Relaxed structures: Cm AlGa3N4(010) [wurtzite (11-20)] on F-43m AlAs(110)

2 cells of AlGa3N4(010) on 5 of AlAs(110), with [001] along [001]; the film is strained by +3.5% and −2.5% in the plane and −0.4% along its normal. The learned potential PET-MAD placed the film on the substrate, for up to three pairs of terminations. DFT then relaxed up to 6 Å on each side of the interface, with the rest of the substrate held and the rest of the film rigid, and the same atoms of each slab alone.

The strained slab of Cm AlGa3N4(010) [wurtzite (11-20)] alone (24 Al, 72 Ga and 96 N atoms), relaxed in r2SCAN+rVV10:
192
Lattice="0 5.6672 0 -20.0365 0 0 0 0 30.72" pbc="T T F"
N -10.426 1.142 6.67
N -0.408 1.142 6.67
N -15.363 1.166 6.71
N -5.345 1.166 6.71
N -12.914 2.999 6.741
N -2.896 2.999 6.741
N -17.936 3.03 6.783
N -7.918 3.03 6.783
Ga -18.638 1.323 6.923
Al -13.607 1.348 6.948
Ga -8.62 1.323 6.923
Al -3.588 1.348 6.948
Ga -16.122 2.839 6.914
Ga -6.103 2.839 6.913
Ga -11.103 2.857 6.915
Ga -1.085 2.857 6.915
Ga -16.01 0.194 8.221
Ga -11.016 0.184 8.222
Ga -5.992 0.194 8.221
Ga -0.998 0.184 8.222
Ga -13.509 4.017 8.239
Ga -3.49 4.017 8.239
N -17.946 0.147 8.275
N -7.928 0.147 8.275
N -12.956 0.23 8.295
N -2.937 0.23 8.295
Al -18.515 4.001 8.253
N -15.433 4.012 8.268
N -10.382 4.012 8.268
Al -8.497 4.001 8.253
N -5.415 4.012 8.268
N -0.364 4.012 8.268
N -15.405 1.175 9.848
N -10.437 1.167 9.842
N -5.387 1.175 9.848
N -0.418 1.167 9.842
Ga -18.521 1.169 9.872
Al -13.515 1.169 9.88
Ga -8.503 1.169 9.872
Al -3.497 1.169 9.88
Ga -16.031 3.035 9.868
N -12.946 3.001 9.86
Ga -11.008 3.039 9.871
Ga -6.013 3.035 9.868
N -2.928 3.001 9.86
Ga -0.99 3.039 9.871
N -17.979 3.072 9.867
N -7.961 3.072 9.867
N -17.951 0.157 11.43
Ga -16.012 0.217 11.421
N -12.966 0.229 11.433
Ga -11.02 0.208 11.419
N -7.933 0.157 11.43
Ga -5.994 0.217 11.421
N -2.948 0.229 11.433
Ga -1.002 0.208 11.419
Al -18.521 3.997 11.429
N -15.444 4.017 11.427
Ga -13.514 3.999 11.425
N -10.391 4.021 11.426
Al -8.503 3.997 11.429
N -5.426 4.017 11.427
Ga -3.495 3.999 11.425
N -0.372 4.021 11.426
Ga -18.523 1.164 12.998
N -15.4 1.189 12.997
Al -13.511 1.16 12.997
N -10.439 1.183 12.997
Ga -8.505 1.164 12.998
N -5.382 1.189 12.997
Al -3.493 1.16 12.997
N -0.42 1.183 12.997
Ga -16.029 3.042 12.997
N -12.949 2.992 12.998
Ga -6.011 3.042 12.997
N -2.931 2.992 12.998
N -17.975 3.064 12.997
Ga -11.008 3.052 12.997
N -7.957 3.064 12.997
Ga -0.99 3.052 12.997
N -17.958 0.158 14.572
Ga -16.017 0.218 14.571
N -12.966 0.231 14.572
Ga -11.02 0.208 14.571
N -7.94 0.158 14.572
Ga -5.999 0.218 14.571
N -2.948 0.231 14.572
Ga -1.002 0.208 14.571
Al -18.521 3.994 14.572
N -15.448 4.017 14.571
Ga -13.514 3.998 14.572
N -10.391 4.023 14.571
Al -8.502 3.994 14.572
N -5.429 4.017 14.571
Ga -3.495 3.998 14.572
N -0.373 4.023 14.571
Ga -18.523 1.164 16.146
N -15.4 1.189 16.145
Al -13.511 1.16 16.146
N -10.439 1.183 16.145
Ga -8.505 1.164 16.146
N -5.382 1.189 16.145
Al -3.493 1.16 16.146
N -0.42 1.183 16.145
Ga -16.029 3.042 16.145
N -12.949 2.992 16.146
Ga -6.011 3.042 16.145
N -2.931 2.992 16.146
N -17.975 3.064 16.146
Ga -11.008 3.052 16.145
N -7.957 3.064 16.146
Ga -0.99 3.052 16.145
N -17.958 0.158 17.721
Ga -16.017 0.218 17.72
N -12.966 0.231 17.72
Ga -11.02 0.208 17.72
N -7.94 0.158 17.721
Ga -5.999 0.218 17.72
N -2.948 0.231 17.72
Ga -1.002 0.208 17.72
Al -18.521 3.994 17.72
N -15.448 4.017 17.72
Ga -13.514 3.998 17.721
N -10.391 4.023 17.72
Al -8.502 3.994 17.72
N -5.429 4.017 17.72
Ga -3.495 3.998 17.721
N -0.373 4.023 17.72
Ga -18.523 1.164 19.295
N -15.4 1.189 19.294
Al -13.511 1.16 19.295
N -10.439 1.183 19.294
Ga -8.505 1.164 19.295
N -5.382 1.189 19.294
Al -3.493 1.16 19.295
N -0.42 1.183 19.294
Ga -16.029 3.042 19.294
N -12.949 2.992 19.295
Ga -6.011 3.042 19.294
N -2.931 2.992 19.295
N -17.975 3.064 19.295
Ga -11.008 3.052 19.294
N -7.957 3.064 19.295
Ga -0.99 3.052 19.294
Ga -16.019 0.207 20.841
Ga -11.022 0.2 20.846
Ga -6.001 0.207 20.841
Ga -1.004 0.2 20.846
Al -18.525 4 20.841
Ga -13.514 4.005 20.843
Al -8.507 4 20.841
Ga -3.496 4.005 20.843
N -17.959 0.166 20.865
N -12.971 0.24 20.861
N -7.941 0.166 20.865
N -2.953 0.24 20.861
N -15.451 4 20.881
N -10.399 4.006 20.875
N -5.433 4 20.881
N -0.38 4.006 20.875
N -12.943 2.985 22.445
N -2.925 2.985 22.445
N -17.967 3.064 22.43
N -7.949 3.064 22.43
Ga -18.52 1.183 22.48
N -15.392 1.175 22.452
Al -13.507 1.173 22.464
N -10.429 1.176 22.451
Ga -8.502 1.183 22.48
N -5.374 1.175 22.452
Al -3.488 1.173 22.464
N -0.411 1.176 22.451
Ga -16.03 3.015 22.495
Ga -11.006 3.025 22.496
Ga -6.011 3.015 22.495
Ga -0.988 3.025 22.496
Ga -16.118 0.015 23.789
Ga -6.1 0.015 23.789
Al -18.621 4.182 23.765
Ga -13.629 4.173 23.784
Al -8.603 4.182 23.765
Ga -3.611 4.173 23.784
Ga -11.114 5.664 23.794
Ga -1.096 5.664 23.794
N -12.925 0.211 23.944
N -2.906 0.211 23.944
N -17.925 0.164 23.983
N -7.907 0.164 23.983
N -15.432 3.975 24.047
N -10.357 3.995 24.01
N -5.413 3.975 24.047
N -0.339 3.995 24.01
